Relaxed structures from a DFT study of interstitial H near the interface of Si3N4 on Si(001)

They can include metastable forms and reference structures, such as a clean host or a free molecule. Learned potentials proposed many of the starting structures, and made any amorphous part.

A periodic cell (H19N72Si163, net moment 1 μB), relaxed in r2SCAN:
254
Lattice="11.5491 0 0 0 11.5491 0 0.5542 0.4135 28.1478" pbc="T T T"
N 6.854 3.533 0.014
N 11.399 4.987 0.068
Si 6.519 8.973 0.116
N 6.531 10.664 0.132
H 0.116 5.941 0.279
N 4.035 3.941 0.456
N 4.138 0.226 0.576
Si 9.726 0.455 0.783
Si 9.926 4.533 0.982
Si 2.478 3.451 1.14
Si 9.649 8.47 1.058
Si 5.641 3.805 1.213
Si 2.531 11.504 1.247
Si 2.785 7.723 1.352
Si 5.622 11.436 1.435
Si 5.171 7.825 1.569
Si 9.97 2.356 2.223
Si 2.109 5.653 2.351
Si 9.753 6.367 2.385
Si 5.876 5.803 2.519
Si 9.617 10.234 2.515
Si 5.981 1.932 2.587
Si 2.142 9.636 2.595
Si 2.252 1.799 2.701
Si 5.701 9.685 2.939
Si 8.029 2.158 3.727
Si 0.17 6.047 3.712
Si 0.194 2.146 3.799
Si 7.861 6.039 3.783
Si 0.084 9.883 3.788
Si 3.951 5.766 3.892
Si 7.806 9.861 3.97
Si 4.128 1.932 4.055
Si 3.825 9.728 4.232
Si 0.172 4.104 5.122
Si 7.919 4.07 5.128
Si 0.155 0.224 5.21
Si 7.875 0.278 5.242
Si 0.157 7.92 5.154
Si 7.845 7.886 5.244
Si 4.031 3.923 5.31
Si 3.936 7.693 5.329
Si 3.991 0.122 5.496
Si 9.819 4.052 6.526
Si 9.796 0.178 6.609
Si 2.051 4.025 6.576
Si 6.007 4.025 6.567
Si 2.009 7.838 6.625
Si 5.921 7.833 6.603
Si 9.798 7.854 6.561
Si 2.003 0.197 6.698
Si 5.994 0.188 6.694
Si 9.803 2.145 7.924
Si 9.801 5.944 7.94
Si 2.033 2.146 7.995
Si 5.962 2.145 7.99
Si 2.045 5.925 7.97
Si 5.957 5.925 7.962
Si 2.056 9.762 7.98
Si 5.958 9.752 7.974
Si 9.793 9.766 7.951
Si 3.999 2.147 9.307
Si 7.9 2.145 9.32
Si 4 5.948 9.292
Si 7.877 5.942 9.314
Si 11.699 5.927 9.342
Si 7.87 9.734 9.338
Si 4.008 9.765 9.31
Si 11.679 2.142 9.357
Si 11.702 9.741 9.352
Si 4.01 0.174 10.603
Si 7.881 0.176 10.603
Si 11.707 0.166 10.634
Si 3.992 4.063 10.689
Si 7.872 4.059 10.718
Si 11.708 4.055 10.746
Si 4.005 7.838 10.703
Si 7.858 7.814 10.739
Si 11.714 7.816 10.746
Si 5.944 0.211 11.925
Si 2.097 0.193 11.963
Si 5.911 4.077 12.045
Si 9.786 11.662 11.967
Si 2.102 4.074 12.098
Si 9.789 4.065 12.091
Si 2.106 7.825 12.117
Si 5.909 7.818 12.1
Si 9.783 7.777 12.101
Si 5.877 2.117 13.311
Si 9.799 2.05 13.264
Si 2.07 9.842 13.334
Si 5.974 9.855 13.276
Si 2.139 2.096 13.352
Si 9.783 9.747 13.353
Si 2.13 5.931 13.596
Si 5.875 5.904 13.557
Si 9.793 5.916 13.586
Si 7.849 2.012 14.528
Si 11.719 2.01 14.591
Si 4.047 10.005 14.574
Si 7.854 9.724 14.684
Si 11.7 9.767 14.71
Si 4.021 2.183 14.788
Si 7.804 5.84 14.919
Si 11.75 5.921 14.98
Si 4.018 5.92 15.11
Si 7.844 11.71 15.92
Si 4.126 8.204 15.98
Si 11.637 11.709 16.018
Si 4.01 0.269 16.118
Si 7.869 3.74 16.071
Si 11.712 3.788 16.081
Si 7.756 7.853 16.16
Si 11.83 7.968 16.244
Si 3.999 3.807 16.553
H 9.586 9.778 17.186
Si 9.676 0.673 17.277
Si 9.8 3.143 17.272
Si 9.73 8.284 17.311
Si 2.352 8.67 17.38
Si 6.022 11.699 17.375
Si 1.996 11.769 17.38
Si 5.902 8.533 17.484
Si 6.169 3.23 17.621
Si 1.816 3.311 17.691
N 6.076 10.141 18.193
N 2.124 10.23 18.266
N 6.272 1.555 18.444
N 1.634 1.639 18.45
N 2.765 7.445 18.569
H 6.371 6.692 18.848
N 5.66 7.419 18.813
N 9.817 3.991 18.871
N 6.666 4.341 18.939
N 1.349 4.516 18.922
H 11.566 7.189 18.893
H 6.847 10.109 18.871
N 4.029 5.125 19.443
Si 4.169 6.86 19.43
N 11.147 9.878 19.434
Si 9.938 11.14 19.381
Si 1.341 7.326 19.523
Si 9.851 8.693 19.616
Si 8.24 4.06 19.659
Si 11.343 4.243 19.746
Si 1.254 10.121 19.778
Si 0.782 1.376 19.986
N 8.78 10.055 20.142
N 10.688 0.852 20.213
Si 6.424 1.696 20.181
Si 5.395 4.332 20.176
Si 2.48 4.875 20.241
H 10.062 1.631 20.389
N 7.843 2.602 20.605
N 0.523 2.916 20.638
N 1.608 8.711 20.596
N 5.146 2.735 20.705
N 1.684 6.286 20.796
N 1.617 11.545 20.75
H 6.243 8.819 20.893
N 9.388 7.759 21.036
N 8.403 5.036 21.086
N 4.084 7.19 21.218
N 10.958 5.039 21.277
H 3.916 9.752 21.265
N 5.944 0.546 21.469
N 5.794 5.147 21.648
H 6.541 5.828 21.606
Si 2.465 7.613 21.571
Si 8.418 9.211 21.628
Si 9.61 6.124 21.689
N 6.672 9.23 21.724
N 3.112 4.384 21.799
Si 11.265 3.454 22.031
Si 8.325 3.568 21.984
Si 4.923 1.83 22.148
N 3.984 10.318 22.116
Si 4.299 5.718 22.214
Si 2.601 11.599 22.158
N 3.21 1.618 22.305
Si 5.828 10.6 22.317
N 9.802 2.742 22.37
H 11.634 8.699 22.54
Si 2.518 3.127 22.816
H 11.033 11.53 22.833
N 0.843 2.995 23.198
N 2.431 8.099 23.168
N 8.973 9.524 23.272
N 9.34 6.417 23.423
N 11.414 8.156 23.361
Si 3.224 9.511 23.584
N 8.026 3.801 23.7
N 2.136 10.878 23.697
N 5.465 2.027 23.81
N 10.915 11.484 23.845
N 8.249 0.934 23.866
Si 9.133 2.403 23.901
N 4.249 5.923 23.922
Si 9.828 8.083 23.913
N 1.465 5.775 23.967
N 6.114 10.835 24.016
Si 1.193 7.439 24.114
Si 9.248 11.066 24.219
H 0.673 5.262 24.347
N 3.099 3.488 24.366
Si 6.622 0.9 24.466
Si 8.435 5.316 24.483
H 4.332 7.846 24.602
N 4.455 8.85 24.55
Si 2.862 5.158 24.725
Si 12.008 2.681 24.827
Si 0.839 11.431 24.777
N 7.076 6.276 24.89
Si 5.531 5.61 25.011
N 10.3 2.488 25.069
Si 4.481 2.767 25.077
Si 5.657 9.762 25.314
N 1.286 1.398 25.536
N 9.992 8.36 25.641
N 5.242 4.12 25.793
N 11.994 4.058 25.847
N 1.172 7.834 25.769
N 8.817 10.844 25.896
N 9.149 4.868 26.011
N 12.025 10.505 26.116
N 6.585 1.018 26.199
Si 10.353 3.716 26.237
N 3.929 1.686 26.295
N 6.978 8.835 26.281
Si 6.786 7.067 26.441
H 1.831 7.352 26.372
Si 11.555 8.884 26.398
Si 8.767 9.237 26.419
N 2.818 5.344 26.468
N 5.198 6.52 26.537
N 4.791 10.555 26.52
H 3.941 10.09 26.811
Si 2.312 1.671 26.937
Si 5.048 0.611 27.015
Si 8.004 0.409 27.061
Si 1.425 4.54 27.137
Si 4.449 5.063 27.066
H 10.343 3.25 27.621
Si 8.598 5.071 27.681
N 7.807 6.575 27.677
Si 12.002 11.02 27.793
N 9.034 1.357 27.911
N 2.08 3.153 27.905
N 2.037 11.842 27.988
H 7.755 2.98 28.129
H 8.354 7.309 28.116
H 2.97 8.341 28.066
N 8.786 9.016 28.129
N 11.523 9.24 28.105

A periodic cell (H19N72Si163, charge -1), relaxed in r2SCAN:
254
Lattice="11.5491 0 0 0 11.5491 0 0.5542 0.4135 28.1478" pbc="T T T"
H 7.327 2.542 0.018
N 6.966 3.506 0.037
N 11.473 5.082 0.056
Si 6.59 8.957 0.097
N 6.536 10.645 0.108
N 4.12 3.827 0.37
H 0.254 5.985 0.373
H 7.263 6.589 0.366
N 4.165 0.204 0.573
Si 9.732 0.457 0.805
Si 9.989 4.591 0.95
Si 9.737 8.463 0.968
Si 2.561 3.452 1.105
Si 5.696 3.765 1.186
Si 2.547 11.514 1.238
Si 2.838 7.746 1.361
Si 5.651 11.417 1.434
Si 5.225 7.834 1.577
Si 9.999 2.39 2.2
Si 2.179 5.658 2.332
Si 9.81 6.399 2.366
Si 5.905 5.781 2.514
Si 9.663 10.205 2.477
Si 6.018 1.917 2.584
Si 2.17 9.648 2.591
Si 2.281 1.817 2.68
Si 5.748 9.678 2.945
Si 8.066 2.165 3.715
Si 0.223 6.043 3.695
Si 0.22 2.15 3.777
Si 7.905 6.042 3.761
Si 0.114 9.88 3.782
Si 3.989 5.771 3.895
Si 4.155 1.933 4.04
Si 7.859 9.85 3.951
Si 3.86 9.734 4.224
Si 0.203 4.104 5.113
Si 7.953 4.075 5.12
Si 0.191 7.913 5.149
Si 0.182 0.227 5.198
Si 7.92 0.273 5.225
Si 7.875 7.881 5.239
Si 4.06 3.921 5.307
Si 3.963 7.7 5.331
Si 4.02 0.126 5.488
Si 9.85 4.053 6.522
Si 9.827 0.179 6.605
Si 2.078 4.022 6.574
Si 6.037 4.03 6.562
Si 2.034 7.834 6.629
Si 5.949 7.834 6.603
Si 9.827 7.848 6.557
Si 2.029 0.193 6.69
Si 6.027 0.187 6.678
Si 9.826 2.145 7.919
Si 9.821 5.942 7.942
Si 9.812 9.765 7.943
Si 2.058 2.142 7.989
Si 5.987 2.143 7.979
Si 2.065 5.92 7.972
Si 5.975 5.926 7.962
Si 2.076 9.762 7.978
Si 5.977 9.757 7.969
Si 4.022 2.142 9.303
Si 7.921 2.146 9.316
Si 4.018 5.944 9.3
Si 7.892 5.942 9.319
Si 11.718 5.926 9.346
Si 7.887 9.735 9.336
Si 4.024 9.764 9.313
Si 11.701 2.141 9.352
Si 11.717 9.741 9.35
Si 4.02 0.174 10.608
Si 7.89 0.177 10.604
Si 11.72 0.167 10.633
Si 11.722 4.05 10.75
Si 4.005 4.054 10.696
Si 7.88 4.055 10.724
Si 4.012 7.836 10.712
Si 7.864 7.816 10.747
Si 11.727 7.818 10.75
Si 5.953 0.211 11.929
Si 2.103 0.198 11.97
Si 9.797 11.667 11.965
Si 2.112 4.07 12.106
Si 5.919 4.069 12.055
Si 9.799 4.06 12.091
Si 2.112 7.826 12.129
Si 5.912 7.817 12.112
Si 9.793 7.776 12.104
Si 9.799 2.047 13.272
Si 5.872 2.11 13.326
Si 9.793 9.752 13.348
Si 2.076 9.85 13.342
Si 5.969 9.859 13.286
Si 2.136 2.096 13.372
Si 2.128 5.927 13.607
Si 5.865 5.897 13.567
Si 9.798 5.91 13.586
Si 7.849 1.998 14.538
Si 11.71 2.023 14.614
Si 4.043 10.026 14.598
Si 7.862 9.728 14.675
Si 11.704 9.781 14.717
Si 4.014 2.174 14.815
Si 7.801 5.83 14.915
Si 11.746 5.92 14.998
Si 4.005 5.912 15.136
Si 7.838 11.696 15.937
Si 4.099 8.209 15.979
Si 11.63 11.718 16.035
Si 7.855 3.731 16.072
Si 11.685 3.792 16.123
Si 7.754 7.853 16.135
Si 3.994 0.28 16.175
Si 11.826 7.977 16.245
Si 3.98 3.77 16.599
H 9.576 9.789 17.198
Si 9.668 0.679 17.293
Si 9.762 3.141 17.302
Si 9.72 8.291 17.29
Si 2.328 8.69 17.394
Si 6.028 11.664 17.415
Si 1.959 11.784 17.436
Si 5.894 8.506 17.453
Si 6.186 3.158 17.628
Si 1.763 3.282 17.749
N 6.053 10.093 18.211
N 2.083 10.243 18.305
N 6.339 1.503 18.496
N 1.544 1.626 18.544
N 2.734 7.447 18.566
H 6.341 6.584 18.728
N 5.647 7.328 18.719
N 9.75 3.959 18.922
H 11.549 7.187 18.938
H 6.805 10.048 18.91
N 6.655 4.258 18.952
N 1.278 4.481 18.987
N 3.965 5.082 19.389
Si 4.156 6.818 19.365
Si 9.881 11.145 19.403
N 11.094 9.889 19.482
Si 1.328 7.342 19.559
Si 9.801 8.695 19.586
Si 8.201 4.024 19.762
Si 11.27 4.229 19.78
Si 1.207 10.144 19.813
Si 0.688 1.36 20.095
Si 5.318 4.247 20.097
N 8.698 10.046 20.101
Si 6.422 1.668 20.243
Si 2.436 4.893 20.244
N 10.57 0.833 20.336
H 9.953 1.64 20.373
N 1.59 8.733 20.6
N 5.066 2.663 20.678
N 11.898 2.904 20.724
N 7.785 2.627 20.784
N 1.733 6.332 20.831
N 1.521 11.531 20.849
H 3.978 10.194 20.903
N 9.294 7.758 20.99
N 8.352 5.057 21.133
N 4.151 7.18 21.14
H 6.105 8.627 21.076
N 10.918 5.113 21.277
H 6.512 5.772 21.407
N 5.978 0.538 21.522
N 5.757 5.105 21.504
Si 2.583 7.719 21.53
Si 8.331 9.184 21.566
Si 9.548 6.156 21.675
N 3.08 4.358 21.778
N 6.609 9.192 21.762
N 3.969 10.386 21.908
Si 4.86 1.771 22.141
Si 11.184 3.591 22.105
Si 4.3 5.696 22.116
Si 8.09 3.686 22.181
Si 2.622 11.466 22.217
H 11.648 8.569 22.32
Si 5.691 10.558 22.299
N 3.15 1.559 22.378
N 9.659 3.067 22.68
H 10.952 11.54 22.738
Si 2.503 3.112 22.823
N 11.381 7.979 23.099
N 2.487 8.06 23.133
N 0.809 3.076 23.223
N 8.996 9.492 23.204
N 9.293 6.457 23.417
N 7.387 4.293 23.657
N 10.763 11.803 23.714
N 8.254 0.866 23.813
Si 9.681 1.797 23.8
N 5.454 2.026 23.799
N 4.453 5.792 23.82
Si 9.877 8.07 23.829
N 2.032 10.812 23.782
Si 1.181 7.411 23.958
N 6.073 10.812 24.005
N 1.518 5.783 24.084
H 4.517 7.931 24.216
Si 9.093 10.933 24.182
Si 2.693 9.242 24.332
Si 6.61 0.884 24.429
N 3.115 3.502 24.366
Si 5.969 5.085 24.43
Si 8.398 5.466 24.52
H 0.795 5.248 24.57
Si 3.017 5.202 24.701
N 4.332 8.782 24.745
Si 0.825 11.596 24.774
Si 0.546 2.796 24.878
N 7.001 6.332 25.012
N 10.409 2.404 25.15
Si 4.494 2.769 25.084
Si 5.589 9.765 25.31
N 1.444 8.433 25.351
N 1.394 1.498 25.5
N 10.115 8.379 25.547
N 5.345 4.139 25.73
N 8.78 10.759 25.849
N 11.974 4.138 25.9
N 9.151 4.866 25.953
N 11.834 10.74 26.084
N 6.612 1 26.164
Si 10.328 3.696 26.219
N 3.977 1.735 26.333
N 6.956 8.835 26.295
Si 11.672 9.046 26.251
N 2.925 5.335 26.433
Si 8.805 9.142 26.39
Si 6.685 7.083 26.485
N 4.729 10.598 26.49
H 4.365 7.309 26.801
Si 5.081 0.625 27.018
Si 2.358 1.72 26.952
Si 4.549 5.046 27.008
N 5.13 6.673 26.991
H 4.07 10.054 27.033
Si 8.015 11.914 27.034
Si 1.491 4.619 27.135
H 10.255 3.251 27.603
Si 8.655 5.082 27.648
N 7.836 6.563 27.606
Si 11.988 11.097 27.8
N 9.074 1.294 27.864
N 2.103 3.201 27.891
N 11.61 9.275 27.993
N 2.05 11.876 27.963
H 3.001 8.373 28.077
N 8.853 9.01 28.084

A periodic cell (H19N72Si163, charge -1), relaxed in r2SCAN:
254
Lattice="11.5491 0 0 0 11.5491 0 0.5542 0.4135 28.1478" pbc="T T T"
N 6.856 3.524 0.011
N 11.39 5.044 0.071
Si 6.576 8.966 0.101
N 6.557 10.65 0.115
H 0.14 5.978 0.325
N 4.049 3.919 0.459
N 4.162 0.225 0.565
Si 9.713 0.466 0.812
Si 9.922 4.568 0.994
Si 9.722 8.463 0.988
Si 2.474 3.472 1.171
Si 5.659 3.793 1.232
Si 2.55 11.528 1.243
Si 2.819 7.736 1.343
Si 5.646 11.426 1.424
Si 5.208 7.824 1.56
Si 9.972 2.38 2.228
Si 2.133 5.676 2.358
Si 9.775 6.4 2.385
Si 5.896 5.801 2.526
Si 9.634 10.216 2.481
Si 5.996 1.92 2.594
Si 2.159 9.65 2.578
Si 2.263 1.806 2.711
Si 5.724 9.681 2.93
Si 8.041 2.168 3.731
Si 0.187 6.054 3.713
Si 0.199 2.15 3.798
Si 7.883 6.049 3.783
Si 0.098 9.885 3.773
Si 3.97 5.78 3.898
Si 7.833 9.85 3.952
Si 4.141 1.94 4.058
Si 3.842 9.729 4.218
Si 0.191 4.109 5.123
Si 7.937 4.079 5.132
Si 0.166 0.223 5.207
Si 7.898 0.272 5.23
Si 0.175 7.927 5.156
Si 4.048 3.932 5.316
Si 3.949 7.704 5.339
Si 7.858 7.891 5.251
Si 4.007 0.122 5.489
Si 9.839 4.057 6.53
Si 9.811 0.18 6.609
Si 2.067 4.028 6.583
Si 6.024 4.037 6.572
Si 2.02 7.841 6.635
Si 5.935 7.842 6.611
Si 9.814 7.86 6.563
Si 2.018 0.193 6.693
Si 6.012 0.189 6.685
Si 9.82 2.148 7.921
Si 9.816 5.95 7.942
Si 2.054 2.144 7.992
Si 5.979 2.148 7.983
Si 2.059 5.928 7.976
Si 5.97 5.933 7.968
Si 2.069 9.766 7.985
Si 5.971 9.762 7.976
Si 9.804 9.772 7.952
Si 4.017 2.147 9.308
Si 7.916 2.152 9.318
Si 11.712 5.933 9.346
Si 4.014 5.952 9.301
Si 7.891 5.951 9.32
Si 7.883 9.743 9.342
Si 4.019 9.77 9.316
Si 11.697 2.144 9.354
Si 11.712 9.748 9.356
Si 4.024 0.179 10.611
Si 7.893 0.185 10.608
Si 11.72 0.174 10.64
Si 4.007 4.063 10.695
Si 7.884 4.064 10.722
Si 11.722 4.057 10.747
Si 4.015 7.844 10.712
Si 7.868 7.824 10.748
Si 11.725 7.823 10.752
Si 5.957 0.219 11.931
Si 2.108 0.202 11.969
Si 9.798 11.675 11.972
Si 2.114 4.08 12.102
Si 5.925 4.082 12.051
Si 9.802 4.07 12.093
Si 2.115 7.833 12.124
Si 5.918 7.825 12.108
Si 9.795 7.787 12.108
Si 5.886 2.124 13.32
Si 9.807 2.06 13.273
Si 2.081 9.852 13.34
Si 5.984 9.864 13.282
Si 2.147 2.104 13.361
Si 9.799 9.759 13.357
Si 2.137 5.938 13.602
Si 5.882 5.909 13.564
Si 9.806 5.921 13.59
Si 7.857 2.018 14.54
Si 11.728 2.025 14.603
Si 4.055 10.021 14.582
Si 7.868 9.736 14.683
Si 11.713 9.783 14.722
Si 4.027 2.192 14.799
Si 7.814 5.846 14.922
Si 11.76 5.931 14.994
Si 4.022 5.93 15.121
Si 7.853 11.715 15.932
Si 4.125 8.218 15.983
Si 11.646 11.726 16.031
Si 4.013 0.281 16.134
Si 7.871 3.749 16.081
Si 11.721 3.797 16.101
Si 7.771 7.866 16.152
Si 11.843 7.982 16.254
Si 3.999 3.81 16.568
H 9.597 9.795 17.188
Si 9.684 0.685 17.29
Si 9.802 3.151 17.28
Si 9.739 8.301 17.31
Si 2.359 8.691 17.397
Si 6.028 11.698 17.387
Si 1.998 11.79 17.405
Si 5.912 8.535 17.471
Si 6.17 3.223 17.628
Si 1.815 3.312 17.723
N 6.07 10.136 18.202
N 2.118 10.253 18.283
N 1.634 1.645 18.497
N 6.286 1.552 18.457
N 2.777 7.451 18.571
H 6.38 6.656 18.792
N 5.673 7.388 18.768
N 9.813 4 18.881
N 6.657 4.339 18.948
N 1.342 4.533 18.945
H 11.583 7.188 18.925
H 6.827 10.1 18.895
Si 4.188 6.848 19.408
Si 9.933 11.159 19.398
N 4.028 5.114 19.454
N 11.135 9.892 19.463
Si 1.359 7.344 19.551
Si 9.829 8.711 19.611
Si 8.235 4.07 19.664
Si 11.338 4.253 19.755
Si 1.248 10.154 19.8
Si 0.787 1.371 20.049
N 8.753 10.077 20.128
N 10.675 0.868 20.244
Si 6.426 1.69 20.2
Si 5.384 4.305 20.18
Si 2.471 4.901 20.257
H 10.055 1.658 20.381
N 7.835 2.619 20.615
N 1.63 8.741 20.577
N 5.117 2.711 20.7
N 0.511 2.93 20.661
N 1.751 6.338 20.831
N 1.595 11.54 20.824
H 3.995 10.207 20.887
N 9.308 7.763 20.999
H 6.159 8.693 21
N 8.396 5.049 21.089
N 4.163 7.183 21.196
N 10.958 5.072 21.276
N 6.003 0.566 21.498
Si 2.583 7.729 21.539
H 6.517 5.802 21.599
Si 8.364 9.22 21.597
N 5.789 5.101 21.674
Si 9.597 6.151 21.679
N 6.633 9.216 21.738
N 3.09 4.374 21.811
N 3.999 10.389 21.893
Si 11.259 3.492 22.042
Si 8.309 3.585 21.987
Si 4.9 1.798 22.145
Si 4.28 5.702 22.181
Si 2.662 11.471 22.228
Si 5.714 10.579 22.272
N 3.188 1.571 22.37
N 9.795 2.783 22.387
H 11.596 8.733 22.45
Si 2.513 3.1 22.826
H 11.036 11.574 22.8
N 11.318 7.978 23.066
N 2.432 8.078 23.134
N 0.832 3.044 23.218
N 8.971 9.54 23.236
N 9.279 6.422 23.423
N 7.995 3.801 23.708
N 5.46 2.041 23.809
Si 9.823 8.091 23.834
N 2.113 10.837 23.815
N 10.905 11.524 23.811
N 8.235 0.939 23.853
Si 9.117 2.409 23.902
N 4.208 5.941 23.895
Si 1.114 7.439 23.943
N 6.054 10.828 23.987
N 1.352 5.791 24.092
H 4.491 8.005 24.124
Si 9.242 11.077 24.179
Si 2.674 9.251 24.333
Si 6.602 0.883 24.437
N 3.1 3.527 24.368
H 0.587 5.278 24.521
Si 8.417 5.307 24.476
Si 2.813 5.191 24.726
N 4.317 8.793 24.741
Si 11.992 2.74 24.838
Si 0.81 11.539 24.778
Si 5.492 5.596 24.932
N 7.031 6.252 24.908
N 10.286 2.51 25.073
Si 4.479 2.78 25.058
N 1.423 8.429 25.346
Si 5.576 9.791 25.277
N 1.311 1.488 25.526
N 10.103 8.397 25.559
N 5.261 4.147 25.784
N 11.959 4.084 25.898
N 8.816 10.835 25.855
N 9.126 4.883 26.01
N 11.899 10.715 26.149
N 6.588 1.011 26.178
N 6.981 8.841 26.237
N 3.942 1.742 26.313
Si 10.318 3.719 26.256
Si 11.67 9.039 26.277
Si 6.816 7.107 26.399
Si 8.827 9.227 26.364
N 2.83 5.348 26.472
N 5.142 6.556 26.533
H 4.421 7.278 26.498
N 4.747 10.591 26.502
Si 2.316 1.72 26.941
Si 5.052 0.639 27.006
H 4.053 10.056 27.006
Si 8.014 11.945 27.032
Si 4.42 4.969 27.066
Si 1.415 4.58 27.165
H 10.273 3.26 27.639
Si 8.592 5.073 27.685
N 7.764 6.562 27.654
Si 12 11.086 27.835
N 9.051 1.338 27.884
N 2.08 3.194 27.921
H 3.004 8.33 28.045
N 11.601 9.249 28.03
N 2.049 11.889 27.985
H 7.761 2.972 28.124
H 8.279 7.289 28.144
N 8.836 8.987 28.067
